Relaxed point defects in Ag4TeO5 (C2/c)

Each is one defect in a periodic cell, named by the atoms that it adds and removes. Nearby atoms may have rearranged, and its site needn't be the most stable one. Unless it was free, the lattice is the bulk crystal's, which may come from another functional.

One Ag vacancy (Ag47O60Te12), relaxed in r2SCAN:
119
Lattice="-2.9664 0 10.9432 8.0225 -9.3632 -0.0126 10.1123 0 21.8612" pbc="T T T"
Ag 4.024 -4.64 0.18
O 1.062 -0.88 1.038
O 2.607 -3.125 1.22
Ag 5.854 -5.424 2.721
Ag 7.288 -8.916 2.787
O 8.821 -9.305 4.366
O 5.42 -4.076 4.378
O 2.619 -3.951 4.412
Ag 5.631 -7.913 5.235
Te 8.988 -7.694 5.376
Ag 2.502 -1.547 5.423
Te 4.095 -4.842 5.521
O 1.132 -2.964 6.546
O 7.679 -8.375 6.609
O 5.26 -5.824 6.655
O 4.19 -3.306 6.669
Ag 1.048 -0.668 7.961
Ag 4.35 -7.032 8.201
Ag 7.253 -7.005 8.223
Ag 5.793 -3.582 8.203
Ag 4.376 -0.833 8.184
Ag 2.475 -3.736 8.41
O 6.298 -5.691 9.639
O 10.517 -9.283 9.709
O -0.63 -0.192 9.687
O 3.937 -2.218 9.846
O 1.15 -2.331 9.943
Ag 4.128 -4.551 10.649
Ag 9.046 -7.808 10.672
Te 7.481 -4.807 10.83
Te -0.535 -1.666 10.914
Te 2.626 -1.383 10.977
Ag 5.956 -1.65 11.276
Ag 5.974 -7.93 11.431
O 7.666 -6.412 11.868
O 0.971 -0.716 11.908
O 6.191 -4.088 12.048
O 3.815 -6.615 12.115
O 10.75 -6.121 12.055
O 3.814 -0.368 12.056
O 2.72 -2.88 12.18
Ag 7.58 -2.515 13.447
Ag 10.86 -8.642 13.645
Ag 5.802 -5.486 13.681
Ag 4.297 -2.633 13.678
Ag 8.993 -5.862 13.76
Ag 1.055 -2.318 13.93
O 4.85 -6.773 15.138
O 8.988 -3.225 15.232
O 5.866 -2.918 15.182
O 10.492 -7.24 15.276
O 4.825 -0.384 15.252
O 7.71 -7.148 15.354
O 7.672 -0.806 15.386
O 1.03 -0.2 15.368
Ag 10.643 -4.835 15.985
Ag 7.577 -4.716 16.195
Ag 2.675 -1.694 16.212
Te 5.99 -1.4 16.349
Te 9.182 -7.993 16.454
Ag 12.53 -7.669 16.72
Ag 4.486 -4.617 16.726
O 6.196 -6.094 17.399
O 7.473 -2.342 17.405
O 14.197 -9.271 17.549
O 7.504 -8.539 17.465
O 9.302 -6.405 17.543
O 10.344 -2.742 17.528
O 4.699 -2.201 17.518
O 10.368 -8.895 17.646
Ag 14.116 -6.774 18.956
Ag 6.145 -3.648 18.963
Ag 10.857 -6.726 19.105
Ag 9.425 -3.912 19.093
Ag 4.308 -0.803 19.195
Ag 7.585 -6.733 19.252
Ag 7.57 -0.62 19.376
O 11.367 -8.958 20.72
O 12.408 -6.421 20.661
O 9.002 -5.264 20.746
O 4.417 -3.207 20.717
O 11.413 -2.73 20.728
O 6.216 -5.336 20.768
O 7.535 -2.938 20.845
O 14.222 -8.532 20.857
Ag 9.187 -7.672 21.483
Ag 9.218 -1.456 21.588
Te 12.531 -7.945 21.822
Te 15.716 -7.616 21.928
Te 7.698 -4.525 21.937
Ag 6.13 -1.537 22.025
Ag 11.077 -4.761 22.164
O 14.017 -7.025 22.896
O 6.004 -3.991 22.921
O 11.226 -7.149 22.977
O 4.692 -0.075 23.045
O 15.822 -9.134 23.095
O 8.875 -3.62 23.116
Ag 12.624 -5.634 24.417
Ag 10.8 -8.533 24.635
Ag 9.34 -5.777 24.574
Ag 7.936 -2.311 24.574
Ag 10.841 -2.208 24.636
Ag 14.111 -8.677 24.848
O 10.897 -6.055 26.138
O 9.878 -3.503 26.118
O 14.021 -6.383 26.236
O 7.476 -0.92 26.223
Te 11.027 -4.497 27.248
Ag 12.644 -7.801 27.446
Te 6.192 -1.734 27.385
Ag 9.469 -1.439 27.677
O 12.501 -5.407 28.351
O 9.718 -5.241 28.429
O 6.299 -0.224 28.567
Ag 9.363 -3.89 30.104
Ag 7.88 -0.469 30.079
O 14.044 -8.401 31.708
O 12.543 -6.086 31.713
